Relaxed structures: P21/c MoO2(10-1) on I4/mmm Bi2O2Te(112)

3 cells of MoO2(10-1) on 2 of Bi2O2Te(112), with [101] along [1-10]; the film is strained by +1.1% and −4.9% in the plane and +2.9% along its normal. The learned potential PET-MAD placed the film on the substrate, for up to three pairs of terminations. DFT then relaxed up to 6 Å on each side of the interface, with the rest of the substrate held and the rest of the film rigid, and the same atoms of each slab alone.

The interface (36 Bi, 30 Mo, 96 O and 18 Te atoms), relaxed in r2SCAN+rVV10:
180
Lattice="5.6281 0 0 0 13.8877 0 0 0 50.4" pbc="T T F"
Bi 2.813 0.49 7.282
Bi 2.813 7.434 7.282
Te 5.622 2.127 7.538
Te 5.622 9.071 7.538
O 1.483 5.734 7.716
O 4.141 5.734 7.716
O 1.483 12.678 7.716
O 4.141 12.678 7.716
Bi 2.811 4.105 8.413
Bi 2.811 11.049 8.413
Bi 5.626 6.269 9.245
Bi 5.626 13.213 9.245
Te 2.813 1.046 10.167
O 1.426 4.499 10.18
O 4.198 4.499 10.178
Te 2.813 7.99 10.167
O 1.426 11.443 10.18
O 4.198 11.443 10.178
Bi -0.001 2.866 10.906
Bi -0.001 9.81 10.906
Bi 2.814 5.064 11.952
Bi 2.814 12.008 11.952
O 1.407 3.371 12.74
O 4.221 3.371 12.74
Te 0 6.842 12.74
O 1.407 10.314 12.74
O 4.221 10.314 12.74
Te 0 13.786 12.74
Bi 2.814 1.677 13.529
Bi 2.814 8.621 13.529
Bi 0 3.924 14.525
Bi 0 10.868 14.525
O 1.407 2.23 15.313
O 4.221 2.23 15.313
Te 2.814 5.702 15.313
O 1.407 9.174 15.313
O 4.221 9.174 15.313
Te 2.814 12.646 15.313
Bi 0 0.536 16.101
Bi 0 7.48 16.101
Bi 2.814 2.784 17.097
Bi 2.814 9.727 17.097
O 1.407 1.09 17.886
O 4.221 1.09 17.886
Te 0 4.562 17.886
O 1.407 8.034 17.886
O 4.221 8.034 17.886
Te 0 11.505 17.886
Bi 2.814 6.34 18.674
Bi 2.814 13.284 18.674
Bi 0 1.643 19.67
Bi 0 8.587 19.67
Te 2.814 3.421 20.458
O 1.407 6.893 20.458
O 4.221 6.893 20.458
Te 2.814 10.365 20.458
O 1.407 13.837 20.458
O 4.221 13.837 20.458
Bi 0 5.199 21.246
Bi 0 12.143 21.246
Bi 2.814 0.503 22.242
Bi 2.814 7.447 22.242
Te 0 2.281 23.031
O 1.407 5.753 23.031
O 4.221 5.753 23.031
Te 0 9.225 23.031
O 1.407 12.697 23.031
O 4.221 12.697 23.031
Bi 2.765 4.051 23.917
Bi 2.839 11.03 23.89
Bi 5.596 6.356 24.72
Bi 0.026 13.328 24.746
Te 2.76 1.112 25.57
O 1.388 4.673 25.633
O 4.22 11.644 25.611
O 1.387 11.664 25.587
O 4.174 4.688 25.699
Te 2.868 8.049 25.659
Bi 0.18 10.003 26.436
Bi 5.502 2.964 26.613
Bi 2.709 5.126 27.401
Bi 3.006 12.147 27.444
O 1.706 10.391 27.967
O 4.412 10.549 28.02
O 4.009 3.521 28.131
O 1.336 3.599 28.078
Te 5.363 0.032 28.774
Bi 2.649 1.898 28.754
Bi 3.104 9.08 28.907
Te 0.359 7.903 30.175
O 0.599 4.919 30.527
O 3.224 10.61 30.494
O 3.247 6.201 30.625
O 0.562 11.209 30.615
O 0.763 2.184 30.708
O 3.339 1.964 30.841
Mo 5.016 1.031 31.606
Mo 4.833 5.619 31.6
Mo 4.968 10.186 31.683
Mo 1.793 5.711 31.776
Mo 1.799 1.171 31.917
Mo 1.727 10.321 31.857
O 3.375 13.857 32.485
O 3.305 4.616 32.588
O 3.329 9.203 32.614
O 0.486 13.809 32.816
O 0.442 4.646 32.89
O 0.474 9.281 33.015
O 4.735 2.228 33.118
O 4.706 6.852 33.099
O 4.66 11.501 33.051
O 1.84 11.587 33.243
O 1.805 6.961 33.264
O 1.807 2.322 33.373
Mo 3.399 7.969 34.129
Mo 3.422 12.627 34.103
Mo 3.437 3.35 34.157
Mo 0.265 3.317 34.308
Mo 0.265 7.889 34.301
Mo 0.258 12.552 34.258
O 1.872 13.559 35.121
O 1.884 4.292 35.153
O 1.893 8.882 35.17
O 4.6 4.405 35.331
O 4.585 8.985 35.33
O 4.6 13.668 35.286
O 3.258 2.089 35.612
O 3.245 6.695 35.604
O 3.254 11.343 35.59
O 0.358 11.223 35.748
O 0.355 1.992 35.771
O 0.364 6.59 35.772
Mo 1.957 0.965 36.618
Mo 1.957 5.594 36.618
Mo 1.957 10.224 36.618
Mo 4.441 1.047 36.789
Mo 4.441 5.676 36.789
Mo 4.441 10.306 36.789
O 0.403 0.045 37.65
O 0.403 4.674 37.65
O 0.403 9.303 37.65
O 3.157 4.577 37.822
O 3.157 9.206 37.822
O 3.157 13.836 37.822
O 1.806 2.242 38.105
O 1.806 6.871 38.105
O 1.806 11.501 38.105
O 4.526 2.348 38.28
O 4.526 6.977 38.28
O 4.526 11.606 38.28
Mo 0.496 3.36 39.113
Mo 0.496 7.989 39.113
Mo 0.496 12.618 39.113
Mo 2.99 3.31 39.248
Mo 2.99 7.939 39.248
Mo 2.99 12.568 39.248
O 4.61 4.319 40.168
O 4.61 8.948 40.168
O 4.61 13.577 40.168
O 1.686 4.424 40.289
O 1.686 9.053 40.289
O 1.686 13.682 40.289
O 0.34 2.127 40.66
O 0.34 6.756 40.66
O 0.34 11.386 40.66
O 3.112 2.098 40.869
O 3.112 6.727 40.869
O 3.112 11.356 40.869
Mo 4.612 0.944 41.564
Mo 4.612 5.574 41.564
Mo 4.612 10.203 41.564
Mo 1.584 0.999 41.73
Mo 1.584 5.629 41.73
Mo 1.584 10.258 41.73
O 3.127 0.292 42.611
O 3.127 4.921 42.611
O 3.127 9.55 42.611
O 0.208 0.95 43.03
O 0.208 5.579 43.03
O 0.208 10.208 43.03

The strained slab of P21/c MoO2(10-1) alone (30 Mo and 60 O atoms), relaxed in r2SCAN+rVV10:
90
Lattice="5.6281 0 0 0 13.8877 0 0 0 25.92" pbc="T T F"
O 0.596 0.931 6.651
O 0.596 5.56 6.651
O 0.596 10.19 6.651
O 3.287 1.906 7.134
O 3.287 6.536 7.134
O 3.287 11.165 7.134
Mo 4.82 1.069 7.876
Mo 4.82 5.698 7.876
Mo 4.82 10.327 7.876
Mo 1.826 1.132 8.098
Mo 1.826 5.761 8.098
Mo 1.826 10.39 8.098
O 3.308 -0.001 8.809
O 3.308 4.628 8.809
O 3.308 9.258 8.809
O 0.444 4.566 8.99
O 0.444 9.195 8.99
O 0.444 13.824 8.989
O 4.724 2.226 9.412
O 4.724 6.855 9.412
O 4.724 11.484 9.412
O 1.814 2.363 9.534
O 1.814 6.992 9.534
O 1.814 11.621 9.534
Mo 3.43 3.378 10.414
Mo 3.43 8.007 10.414
Mo 3.43 12.636 10.414
Mo 0.277 3.341 10.535
Mo 0.277 7.97 10.535
Mo 0.277 12.599 10.535
O 1.878 4.356 11.364
O 1.878 8.986 11.364
O 1.878 13.615 11.364
O 4.609 4.462 11.56
O 4.609 9.091 11.56
O 4.609 13.721 11.56
O 3.254 2.146 11.873
O 3.254 6.776 11.873
O 3.254 11.405 11.873
O 0.364 2.049 12.041
O 0.364 6.678 12.041
O 0.364 11.307 12.041
Mo 1.964 1.018 12.874
Mo 1.964 5.647 12.874
Mo 1.964 10.276 12.874
Mo 4.448 1.1 13.045
Mo 4.448 5.729 13.045
Mo 4.448 10.358 13.045
O 0.411 0.097 13.906
O 0.411 4.727 13.906
O 0.411 9.356 13.906
O 3.165 0 14.078
O 3.165 4.63 14.078
O 3.165 9.259 14.078
O 1.814 2.295 14.36
O 1.814 6.924 14.36
O 1.814 11.553 14.36
O 4.534 2.4 14.536
O 4.534 7.029 14.536
O 4.534 11.659 14.536
Mo 0.503 3.412 15.369
Mo 0.503 8.041 15.369
Mo 0.503 12.671 15.369
Mo 2.998 3.362 15.504
Mo 2.998 7.992 15.504
Mo 2.998 12.621 15.504
O 4.618 4.371 16.424
O 4.618 9 16.424
O 4.618 13.63 16.424
O 1.694 4.476 16.545
O 1.694 9.106 16.545
O 1.694 13.735 16.545
O 0.347 2.179 16.916
O 0.347 6.809 16.916
O 0.347 11.438 16.916
O 3.12 2.15 17.125
O 3.12 6.779 17.125
O 3.12 11.409 17.125
Mo 4.62 0.997 17.819
Mo 4.62 5.626 17.819
Mo 4.62 10.255 17.819
Mo 1.592 1.052 17.986
Mo 1.592 5.681 17.986
Mo 1.592 10.31 17.986
O 3.135 0.344 18.867
O 3.135 4.973 18.867
O 3.135 9.602 18.867
O 0.216 1.002 19.286
O 0.216 5.631 19.286
O 0.216 10.26 19.286
